Relaxed structures from a DFT study of interstitial H near the interface of SiO2 on Si(001) (model 2)

They can include metastable forms and reference structures, such as a clean host or a free molecule. Learned potentials proposed many of the starting structures, and made any amorphous part.

A periodic cell (H7O84Si167, net moment 1 μB), relaxed in r2SCAN:
258
Lattice="12.1738 0 0 0 12.1738 0 0.0833 -0.0539 29.9199" pbc="T T T"
H 12.117 8.173 0.044
Si 9.072 6.93 0.207
Si 7.088 10.718 0.402
Si 4.104 5.205 0.675
O 7.847 7.877 0.698
Si 0.928 0.4 0.798
O 8.639 5.523 0.883
H 3.556 1.117 1.144
Si 10.072 3.007 1.084
O 3.824 6.738 1.11
Si 11.161 7.751 1.084
O 2.024 11.401 1.13
Si 0.031 4.103 1.218
Si 10.907 11.633 1.238
Si 4.944 1.63 1.258
Si 7.294 8.88 1.901
O 2.973 9.092 1.887
Si 8.737 4.582 2.224
Si 1.135 2.33 2.285
Si 6.245 12.022 2.272
Si 4.749 3.678 2.357
Si 3.523 7.643 2.436
Si 2.475 10.55 2.449
Si 9.931 1.145 2.465
Si 12.052 6.072 2.463
Si 10.978 9.651 2.455
H 6.383 10.578 2.956
Si 6.73 4.28 3.52
Si 5.572 8.04 3.498
Si 9.005 9.211 3.602
Si 7.962 0.678 3.652
Si 2.943 3.015 3.677
Si 1.775 6.689 3.723
Si 4.236 11.532 3.681
Si 10.261 5.471 3.814
Si 0.606 10.221 3.833
Si 11.647 1.817 3.864
Si 6.11 6.144 4.877
Si 3.627 1.204 5.016
Si 7.301 2.494 4.984
Si 2.38 4.847 5.05
Si 9.618 7.367 5.029
Si 4.895 9.728 5.031
Si 8.497 11.003 5.027
Si 10.959 3.661 5.146
Si 0.033 12.113 5.13
Si 1.199 8.439 5.182
Si 5.478 1.84 6.35
Si 4.28 5.49 6.302
Si 1.857 0.572 6.446
Si 9.102 3.041 6.424
Si 7.839 6.71 6.389
Si 11.473 7.896 6.434
Si 3.075 9.101 6.423
Si 6.687 10.372 6.394
Si 10.328 11.543 6.418
Si 0.602 4.274 6.481
Si 6.083 0.019 7.738
Si 4.871 3.67 7.714
Si 3.663 7.273 7.75
Si 9.726 1.202 7.765
Si 1.224 2.412 7.786
Si 8.488 4.883 7.758
Si 12.126 6.094 7.812
Si 7.262 8.538 7.757
Si 10.927 9.733 7.791
Si 2.463 10.928 7.791
Si 7.907 0.591 9.112
Si 11.563 1.788 9.131
Si 3.055 3.046 9.114
Si 6.677 4.258 9.122
Si 1.816 6.716 9.122
Si 5.452 7.923 9.129
Si 9.089 9.126 9.123
Si 0.605 10.336 9.128
Si 4.281 11.58 9.124
Si 10.304 5.468 9.153
Si 3.656 1.212 10.493
Si 7.276 2.397 10.465
Si 10.926 3.609 10.47
Si 2.428 4.878 10.459
Si 6.088 6.106 10.474
Si 9.713 7.323 10.488
Si 1.214 8.536 10.511
Si 4.859 9.762 10.491
Si 8.512 10.951 10.491
Si 12.179 12.14 10.518
Si 9.101 2.966 11.818
Si 0.588 4.254 11.791
Si 4.263 5.488 11.814
Si 6.684 10.372 11.844
Si 1.848 0.571 11.876
Si 5.473 1.798 11.868
Si 7.9 6.734 11.851
Si 11.532 7.941 11.854
Si 3.034 9.189 11.867
Si 10.348 11.507 11.874
Si 1.237 2.445 13.141
Si 8.489 4.831 13.094
Si 12.112 6.074 13.132
Si 3.679 7.338 13.141
Si 9.697 1.14 13.212
Si 4.892 3.664 13.175
Si 7.341 8.603 13.219
Si 10.97 9.724 13.323
Si 2.421 10.948 13.349
Si 6.022 12.132 13.263
Si 1.793 6.739 14.378
Si 11.586 1.797 14.45
Si 3.071 3.041 14.499
Si 6.73 4.272 14.528
Si 10.261 5.428 14.468
Si 5.509 7.959 14.51
Si 7.858 0.521 14.6
Si 9.127 9.165 14.703
Si 0.589 10.349 14.765
Si 4.258 11.503 14.751
Si 2.532 4.983 15.692
Si 10.961 3.601 15.78
Si 6.344 6.204 15.817
Si 7.389 2.449 15.851
Si 9.393 7.114 15.874
Si 12.137 0.145 16.016
Si 3.657 1.286 15.96
Si 1.152 8.35 15.97
Si 4.853 9.569 16.114
Si 8.479 10.983 16.153
O 7.859 6.655 16.438
Si 0.6 4.485 16.952
Si 4.214 6.028 17.032
Si 11.481 7.291 17.128
Si 10.089 0.272 17.249
Si 5.557 1.989 17.195
Si 9.341 2.602 17.186
Si 1.783 0.91 17.339
Si 3.205 8.221 17.287
Si 6.748 9.946 17.537
O 12.114 5.856 17.603
O 5.301 3.323 18.093
O 6.034 0.842 18.234
H 2.146 11.946 18.22
Si 1.446 2.996 18.51
O 11.336 8.1 18.524
O 9.129 3.372 18.646
Si 4.255 4.398 18.706
O 2.998 8.525 18.893
O 2.874 3.606 19.041
Si 6.018 11.6 19.002
O 9.873 10.156 19.194
Si 7.284 8.378 19.344
O 8.836 7.826 19.418
Si 10.463 11.649 19.407
O 6.254 7.111 19.491
Si 10.237 8.637 19.555
O 4.514 11.366 19.573
O 0.455 2.91 19.791
O 12.036 11.664 19.855
O 4.863 4.935 20.106
Si 8.892 3.208 20.244
O 7.041 11.696 20.261
O 7.87 1.985 20.498
Si 2.941 8.332 20.501
H 7.068 9.195 20.561
O 9.625 0.076 20.66
Si 5.379 6.362 20.655
O 2.312 0.035 20.753
O 1.445 7.907 20.944
Si 3.641 11.283 20.928
Si 8.093 0.474 21.026
O 10.298 2.877 20.967
O 8.24 4.506 20.97
O 4.078 7.277 20.999
O 10.971 8.645 20.986
Si 11.882 2.733 21.204
O 3.242 9.749 21.202
Si 0.745 12.09 21.158
Si 12.201 7.894 21.726
O 0.151 1.286 21.771
O 11.727 6.354 21.809
O 6.316 6.003 21.937
O 4.546 11.768 22.165
O 0.127 3.828 22.298
Si 7.352 4.799 22.308
O 0.692 10.95 22.276
H 7.905 0.358 22.473
O 6.601 3.428 22.765
Si 12.031 5.268 22.953
O 0.126 8.615 23.185
Si 0.075 10.197 23.548
O 8.279 5.236 23.57
Si 4.613 0.009 23.717
O 4.984 1.573 23.741
O 1.188 5.763 23.703
O 10.745 10.764 23.757
O 10.846 5.29 24.036
Si 6.137 2.628 24.097
O 3.168 11.908 24.39
O 5.738 11.356 24.512
Si 9.444 4.781 24.609
O 9.557 3.164 24.706
O 8.241 10.622 24.702
O 7.352 1.818 24.813
O 6.362 8.844 24.901
O 0.988 10.49 24.86
O 3.281 5.192 25
O 5.658 6.308 24.959
Si 9.752 11.087 24.992
O 5.526 3.705 25.124
O 9.684 0.524 25.231
Si 1.697 5.379 25.173
Si 6.755 10.37 25.262
Si 8.852 1.903 25.429
Si 4.779 5.066 25.515
Si 2.417 10.972 25.466
O 1.018 3.954 25.589
O 3.34 9.697 25.84
Si 6.085 7.582 25.854
O 9.21 5.434 26.075
O 1.33 6.593 26.185
O 10.334 10.156 26.18
O 2.946 2.468 26.604
O 7.41 7.246 26.716
O 0.485 1.541 26.795
Si 1.399 2.904 26.77
O 4.882 7.896 26.887
O 6.686 10.554 26.886
O 2.196 11.75 26.863
O 8.778 2.24 27.008
O 4.746 5.137 27.132
Si 3.762 8.99 27.244
H 3.635 2.657 27.251
Si 8.295 6.018 27.276
O 12.057 8.482 27.453
Si 11.169 9.854 27.521
Si 0.938 0.216 27.646
Si 1.133 7.417 27.566
O 7.317 4.816 27.78
O 12.047 11.187 27.802
O 2.462 8.293 27.902
O 1.11 3.692 28.136
O 5.525 0.298 28.21
O 5.446 2.917 28.168
Si 5.787 4.511 28.185
O 4.456 10.053 28.263
Si 5.869 10.871 28.274
O 9.364 0.162 28.446
Si 8.909 1.716 28.516
O 9.172 6.595 28.514
O 0.959 6.281 28.726
O 10.052 9.772 28.715
O 1.287 0.726 29.148
Si 5.896 1.631 29.061
O 7.493 1.762 29.295
Si 1.321 4.781 29.291
O 9.887 2.661 29.39
Si 9.434 11.086 29.518
O 5.501 5.155 29.631
O 2.897 4.68 29.728

A periodic cell (H7O84Si167, charge +1), relaxed in r2SCAN:
258
Lattice="12.1738 0 0 0 12.1738 0 0.0833 -0.0539 29.9199" pbc="T T T"
Si 9.075 7.129 -0.003
H 12.158 8.314 0.046
Si 7.187 9.619 0.065
H 8.373 10.794 0.136
Si 4.134 5.17 0.715
Si 1.005 0.49 0.811
Si 9.959 3.269 0.987
Si 11.13 7.887 1.02
H 3.67 1.014 1.075
O 8.322 6.227 1.139
Si 12.16 4.201 1.203
O 3.949 6.704 1.228
O 2.043 11.467 1.202
Si 5.071 1.447 1.311
Si 10.96 11.833 1.335
O 2.95 9.122 1.884
Si 8.591 4.909 2.121
Si 1.092 2.422 2.288
Si 9.786 1.366 2.419
Si 4.761 3.574 2.353
Si 11.982 6.183 2.432
Si 6.858 9.613 2.399
Si 10.882 9.763 2.446
Si 3.485 7.674 2.466
Si 2.448 10.566 2.506
Si 6.099 11.934 2.647
Si 6.681 4.356 3.508
Si 2.917 3.043 3.687
Si 1.709 6.747 3.72
Si 5.407 8.159 3.69
Si 8.925 9.371 3.666
Si 7.912 0.738 3.759
Si 11.566 1.883 3.837
Si 10.19 5.555 3.772
Si 0.536 10.265 3.842
Si 4.146 11.541 3.867
Si 6.061 6.202 4.911
Si 7.259 2.596 5.019
Si 2.337 4.899 5.037
Si 9.534 7.44 5.021
Si 12.143 0.007 5.127
Si 3.544 1.265 5.096
Si 10.901 3.741 5.124
Si 1.129 8.486 5.2
Si 4.769 9.786 5.243
Si 8.489 11.11 5.158
Si 4.217 5.551 6.322
Si 5.428 1.915 6.379
Si 9.069 3.117 6.445
Si 7.791 6.769 6.418
Si 11.401 7.95 6.442
Si 1.769 0.639 6.489
Si 0.55 4.331 6.469
Si 2.945 9.138 6.541
Si 6.644 10.441 6.48
Si 10.324 11.621 6.5
Si 4.817 3.735 7.742
Si 6.035 0.1 7.786
Si 9.689 1.286 7.809
Si 1.152 2.482 7.813
Si 8.45 4.945 7.786
Si 12.07 6.142 7.817
Si 3.595 7.303 7.807
Si 7.22 8.587 7.804
Si 10.889 9.777 7.832
Si 2.373 11 7.852
Si 7.869 0.654 9.147
Si 3 3.095 9.135
Si 6.633 4.312 9.143
Si 11.517 1.853 9.179
Si 10.266 5.516 9.179
Si 1.751 6.743 9.159
Si 5.402 7.966 9.161
Si 9.051 9.17 9.16
Si 0.545 10.38 9.191
Si 4.225 11.636 9.152
Si 3.606 1.263 10.52
Si 7.233 2.455 10.495
Si 10.881 3.666 10.513
Si 2.375 4.912 10.494
Si 6.048 6.151 10.501
Si 9.681 7.367 10.518
Si 1.174 8.57 10.548
Si 4.814 9.811 10.512
Si 8.472 11.002 10.515
Si 12.125 0.019 10.558
Si 9.059 3.01 11.85
Si 0.546 4.288 11.832
Si 4.223 5.521 11.835
Si 1.808 0.606 11.903
Si 5.432 1.84 11.89
Si 7.865 6.771 11.873
Si 11.498 7.973 11.888
Si 3 9.221 11.892
Si 6.645 10.411 11.862
Si 10.302 11.547 11.908
Si 8.453 4.871 13.123
Si 9.654 1.178 13.24
Si 1.2 2.475 13.169
Si 4.857 3.7 13.2
Si 12.078 6.108 13.168
Si 3.649 7.369 13.16
Si 7.31 8.638 13.234
Si 5.988 -0.006 13.28
Si 10.939 9.758 13.344
Si 2.389 10.979 13.37
Si 1.768 6.766 14.401
Si 11.552 1.818 14.469
Si 3.04 3.065 14.52
Si 10.229 5.454 14.496
Si 5.484 7.979 14.523
Si 7.821 0.546 14.624
Si 6.701 4.298 14.552
Si 9.101 9.187 14.715
Si 0.562 10.372 14.784
Si 4.232 11.524 14.766
Si 2.507 5.005 15.711
Si 10.935 3.621 15.796
Si 6.319 6.227 15.839
Si 7.363 2.475 15.874
Si 9.367 7.142 15.897
Si 12.111 0.165 16.028
Si 3.634 1.306 15.97
Si 1.133 8.376 15.99
Si 4.837 9.586 16.124
Si 8.458 10.996 16.162
O 7.832 6.683 16.461
Si 0.574 4.505 16.967
Si 4.195 6.036 17.05
Si 11.463 7.314 17.143
Si 5.532 2 17.211
Si 9.328 2.603 17.196
Si 10.071 0.271 17.266
Si 1.762 0.927 17.341
Si 3.195 8.23 17.287
Si 6.746 9.932 17.536
O 12.086 5.875 17.617
O 5.263 3.319 18.126
O 6.02 0.836 18.226
H 2.121 11.957 18.215
Si 1.42 3.005 18.514
O 11.331 8.123 18.539
O 9.14 3.365 18.66
Si 4.226 4.404 18.73
O 3.008 8.518 18.895
Si 6.012 11.588 18.98
O 2.835 3.627 19.066
O 9.845 10.149 19.236
O 8.834 7.812 19.438
Si 7.282 8.365 19.354
Si 10.45 11.639 19.424
O 6.26 7.091 19.512
O 4.5 11.326 19.52
Si 10.229 8.632 19.581
O 0.412 2.882 19.779
O 12.024 11.631 19.869
O 4.842 4.932 20.131
O 7.026 11.689 20.248
Si 8.886 3.194 20.251
O 7.856 1.977 20.497
Si 2.944 8.316 20.498
H 7.06 9.19 20.564
O 2.321 0.041 20.711
O 9.614 0.079 20.674
Si 5.381 6.352 20.676
O 1.451 7.862 20.919
Si 3.633 11.263 20.876
Si 8.075 0.464 21.018
O 10.28 2.868 21.004
O 8.221 4.496 20.952
O 4.091 7.283 21.02
O 10.974 8.618 21.008
Si 0.761 12.076 21.143
Si 11.868 2.704 21.205
O 3.212 9.742 21.19
Si 12.219 7.862 21.717
O 0.147 1.258 21.768
O 11.741 6.326 21.825
O 6.314 5.979 21.963
O 4.571 11.731 22.093
O 0.151 3.792 22.292
Si 7.36 4.776 22.305
O 0.78 10.938 22.27
H 7.876 0.341 22.465
O 6.623 3.402 22.784
Si 12.076 5.231 22.948
O 0.196 8.587 23.173
O 8.341 5.191 23.537
Si 0.155 10.169 23.52
O 5.074 1.452 23.721
O 1.257 5.71 23.672
O 10.823 10.737 23.701
Si 4.683 12.073 23.652
Si 6.191 2.538 24.081
O 10.913 5.245 24.061
O 5.791 11.162 24.391
O 3.251 11.818 24.36
O 9.623 3.068 24.59
Si 9.499 4.689 24.554
O 8.322 10.54 24.604
O 7.418 1.726 24.777
O 6.535 8.666 24.869
O 1.038 10.461 24.862
Si 9.818 11.029 24.921
O 3.386 5.151 24.952
O 5.808 6.134 25.011
Si 1.8 5.327 25.126
Si 6.846 10.226 25.147
O 9.742 0.451 25.216
O 5.558 3.548 25.16
Si 8.921 1.839 25.363
Si 2.491 10.908 25.44
Si 4.851 4.934 25.53
O 1.13 3.912 25.577
O 3.377 9.598 25.797
Si 6.224 7.438 25.86
O 9.223 5.238 26.054
O 1.445 6.535 26.149
O 10.399 10.097 26.118
O 3.046 2.453 26.649
O 0.597 1.529 26.785
Si 1.5 2.897 26.782
O 7.508 7.095 26.789
O 4.985 7.81 26.836
O 6.773 10.444 26.773
O 2.322 11.713 26.84
O 8.85 2.226 26.937
O 4.766 4.976 27.15
Si 3.842 8.885 27.177
H 3.72 2.584 27.324
Si 8.357 5.805 27.283
O 12.194 8.467 27.344
Si 11.334 9.835 27.39
Si 1.227 7.363 27.514
Si 1.072 0.208 27.611
O 12.151 11.197 27.698
O 7.335 4.647 27.808
O 2.573 8.192 27.889
O 1.181 3.684 28.146
Si 5.8 4.363 28.218
O 4.528 9.969 28.184
Si 5.998 10.654 28.184
O 5.483 2.754 28.257
O 5.818 0.078 28.378
O 9.502 0.199 28.38
Si 9.011 1.761 28.455
O 9.325 6.229 28.525
O 0.95 6.282 28.696
O 10.294 9.806 28.664
O 1.367 0.691 29.137
Si 6.049 1.497 29.143
O 7.639 1.746 29.3
O 9.969 2.744 29.305
Si 1.327 4.799 29.288
Si 9.894 11.192 29.401
O 8.09 8.26 29.508
O 5.508 5.072 29.637
O 2.886 4.748 29.781

A periodic cell (H7O84Si167, net moment 1 μB), relaxed in r2SCAN:
258
Lattice="12.1738 0 0 0 12.1738 0 0.0833 -0.0539 29.9199" pbc="T T T"
Si 8.845 6.921 0.101
O 10.281 7.611 0.32
H 0.568 8.333 0.363
Si 4.137 5.295 0.678
O 7.663 7.874 0.664
Si 1.045 0.403 0.804
Si 6.373 10.594 0.751
O 8.616 5.563 0.917
H 3.517 1.323 1.095
Si 10.049 2.997 1.077
O 3.98 6.852 1.093
Si 4.92 1.796 1.232
Si 0.028 4.063 1.211
Si 11.62 7.897 1.23
O 2.146 11.426 1.179
Si 11.04 11.614 1.206
Si 7.237 8.795 1.97
O 3.015 9.104 1.977
Si 8.755 4.599 2.236
Si 6.033 0.078 2.318
Si 1.17 2.325 2.294
Si 9.938 1.098 2.405
Si 4.761 3.793 2.377
Si 12.146 6.021 2.506
Si 3.594 7.652 2.468
Si 2.556 10.582 2.518
Si 11.103 9.722 2.55
Si 7.947 0.632 3.604
Si 6.763 4.279 3.551
Si 5.606 7.982 3.603
Si 9.061 9.178 3.564
Si 2.98 3.021 3.694
Si 4.318 11.532 3.747
Si 11.648 1.786 3.838
Si 10.304 5.469 3.811
Si 1.86 6.654 3.754
Si 0.699 10.281 3.921
Si 7.337 2.458 4.979
Si 6.151 6.102 4.954
Si 9.661 7.358 5.032
Si 8.512 10.972 4.997
Si 3.66 1.205 5.053
Si 10.987 3.641 5.134
Si 2.431 4.826 5.101
Si 4.953 9.718 5.079
Si 1.255 8.428 5.193
Si 0.069 12.149 5.183
Si 5.518 1.836 6.371
Si 9.132 3.029 6.422
Si 4.32 5.463 6.363
Si 7.894 6.703 6.421
Si 11.519 7.889 6.437
Si 6.741 10.359 6.426
Si 10.341 11.536 6.409
Si 1.892 0.603 6.489
Si 0.622 4.259 6.492
Si 3.119 9.089 6.45
Si 6.122 0.013 7.755
Si 9.749 1.191 7.77
Si 1.251 2.422 7.827
Si 4.915 3.649 7.759
Si 8.529 4.867 7.774
Si 12.153 6.084 7.821
Si 3.7 7.264 7.783
Si 7.306 8.526 7.786
Si 10.954 9.728 7.789
Si 2.493 10.928 7.803
Si 7.939 0.588 9.132
Si 11.584 1.777 9.147
Si 3.088 3.04 9.149
Si 1.843 6.706 9.137
Si 9.131 9.118 9.142
Si 0.631 10.332 9.133
Si 4.314 11.572 9.137
Si 6.72 4.252 9.151
Si 10.338 5.456 9.171
Si 5.49 7.916 9.154
Si 3.684 1.199 10.514
Si 7.311 2.39 10.49
Si 10.953 3.598 10.49
Si 2.458 4.876 10.482
Si 6.121 6.1 10.499
Si 9.743 7.313 10.505
Si 1.236 8.53 10.519
Si 4.89 9.756 10.508
Si 8.544 10.944 10.505
Si 0.031 12.13 10.53
Si 9.132 2.961 11.843
Si 0.616 4.245 11.807
Si 4.29 5.486 11.837
Si 1.873 0.559 11.89
Si 5.502 1.791 11.884
Si 7.929 6.731 11.873
Si 11.559 7.934 11.869
Si 3.058 9.183 11.876
Si 6.715 10.366 11.859
Si 10.375 11.498 11.89
Si 8.511 4.827 13.115
Si 12.135 6.067 13.145
Si 9.725 1.13 13.228
Si 1.263 2.435 13.153
Si 4.918 3.656 13.19
Si 3.699 7.338 13.158
Si 7.367 8.6 13.24
Si 10.99 9.714 13.339
Si 6.05 12.124 13.277
Si 2.441 10.936 13.363
Si 1.809 6.74 14.394
Si 11.614 1.787 14.462
Si 3.097 3.032 14.509
Si 6.75 4.267 14.546
Si 10.284 5.429 14.482
Si 5.529 7.957 14.527
Si 7.883 0.514 14.614
Si 9.15 9.162 14.727
Si 0.608 10.338 14.781
Si 4.28 11.494 14.758
Si 2.557 4.979 15.692
Si 10.98 3.595 15.78
Si 6.36 6.2 15.835
Si 7.409 2.441 15.863
Si 9.412 7.109 15.897
Si 12.16 0.136 16.028
Si 3.678 1.273 15.968
Si 1.157 8.343 15.996
Si 4.866 9.565 16.127
Si 8.502 10.983 16.174
O 7.876 6.649 16.456
Si 0.627 4.467 16.94
Si 4.224 6.031 17.042
Si 5.573 1.981 17.204
Si 9.362 2.604 17.191
Si 11.492 7.267 17.165
Si 10.112 0.284 17.258
Si 3.212 8.223 17.303
Si 1.81 0.888 17.35
Si 6.755 9.952 17.548
O 12.142 5.83 17.604
O 5.31 3.326 18.081
H 2.181 11.936 18.245
O 6.035 0.849 18.267
Si 1.461 2.976 18.496
O 11.334 8.011 18.593
O 9.146 3.37 18.652
Si 4.256 4.389 18.7
O 2.993 8.537 18.906
O 2.882 3.587 19.042
Si 6.027 11.599 19.017
O 9.961 10.165 19.122
Si 7.261 8.396 19.37
Si 10.516 11.66 19.407
O 6.247 7.112 19.491
O 8.823 7.881 19.476
Si 10.247 8.654 19.576
O 4.527 11.359 19.602
O 0.443 2.896 19.757
O 12.087 11.709 19.865
O 4.863 4.923 20.099
Si 8.903 3.195 20.248
O 7.073 11.675 20.258
O 7.906 1.953 20.497
Si 2.932 8.332 20.514
Si 5.364 6.356 20.645
H 6.997 9.2 20.585
O 9.658 0.031 20.675
O 2.351 0.019 20.859
Si 8.128 0.444 21.03
O 10.309 2.88 20.979
O 8.223 4.482 20.967
O 4.056 7.255 20.991
O 1.432 7.929 20.96
O 10.972 8.731 21.009
Si 3.685 11.262 20.976
Si 11.9 2.753 21.188
O 3.257 9.733 21.234
Si 0.764 12.111 21.2
Si 12.184 7.937 21.737
O 0.193 1.329 21.789
O 11.667 6.407 21.767
O 6.293 5.992 21.927
O 0.154 3.889 22.234
O 4.659 11.697 22.187
Si 7.298 4.762 22.283
O 0.595 10.982 22.314
H 7.933 0.33 22.478
O 6.535 3.387 22.703
Si 11.963 5.304 22.897
O 0.117 8.63 23.208
O 8.178 5.18 23.579
Si 12.184 10.207 23.587
Si 4.618 -0.012 23.73
O 4.918 1.566 23.728
O 1.057 5.848 23.711
O 10.655 10.685 23.832
O 10.746 5.258 23.935
Si 6.058 2.643 24.064
O 3.141 11.808 24.278
Si 9.382 4.741 24.573
O 9.522 3.131 24.699
O 5.711 11.45 24.674
O 7.273 1.876 24.831
O 5.444 6.356 24.904
O 6.162 8.911 24.941
O 0.922 10.545 24.89
O 8.161 10.552 24.863
O 5.412 3.756 25.025
O 3.121 5.221 24.973
Si 9.676 11.053 25.068
O 9.586 0.5 25.201
Si 1.549 5.437 25.176
Si 8.785 1.891 25.427
Si 6.658 10.378 25.403
Si 2.389 10.981 25.436
Si 4.622 5.076 25.463
O 0.864 4.016 25.603
Si 5.918 7.591 25.821
O 3.21 9.651 25.859
O 9.168 5.419 26.029
O 1.184 6.631 26.209
O 2.93 2.609 26.34
O 10.276 10.193 26.301
O 7.294 7.207 26.563
Si 1.398 2.966 26.717
O 0.511 1.599 26.843
O 2.333 11.907 26.765
O 4.782 7.876 26.938
O 8.759 2.19 27.012
H 3.6 2.432 27.007
O 6.577 10.502 27.043
O 4.601 5.101 27.084
Si 8.144 5.972 27.148
Si 3.635 8.954 27.265
Si 1.068 0.272 27.615
O 7.178 4.749 27.592
Si 1.008 7.411 27.618
O 11.951 8.493 27.567
Si 11.203 9.953 27.609
O 0.083 11.187 27.643
O 2.358 8.248 27.947
O 5.404 2.858 28.082
O 1.293 3.713 28.131
Si 5.674 4.46 28.091
O 5.373 0.268 28.299
O 4.27 10.045 28.282
O 8.892 6.553 28.444
Si 5.681 10.844 28.386
O 9.469 0.131 28.453
Si 8.91 1.644 28.514
O 0.817 6.257 28.755
Si 5.86 1.627 29.047
O 1.414 0.704 29.144
O 7.465 1.63 29.236
Si 1.309 4.793 29.311
Si 9.903 10.928 29.269
O 9.823 2.656 29.392
O 5.464 5.113 29.551
H 8.656 10.235 29.715
O 2.852 4.833 29.836
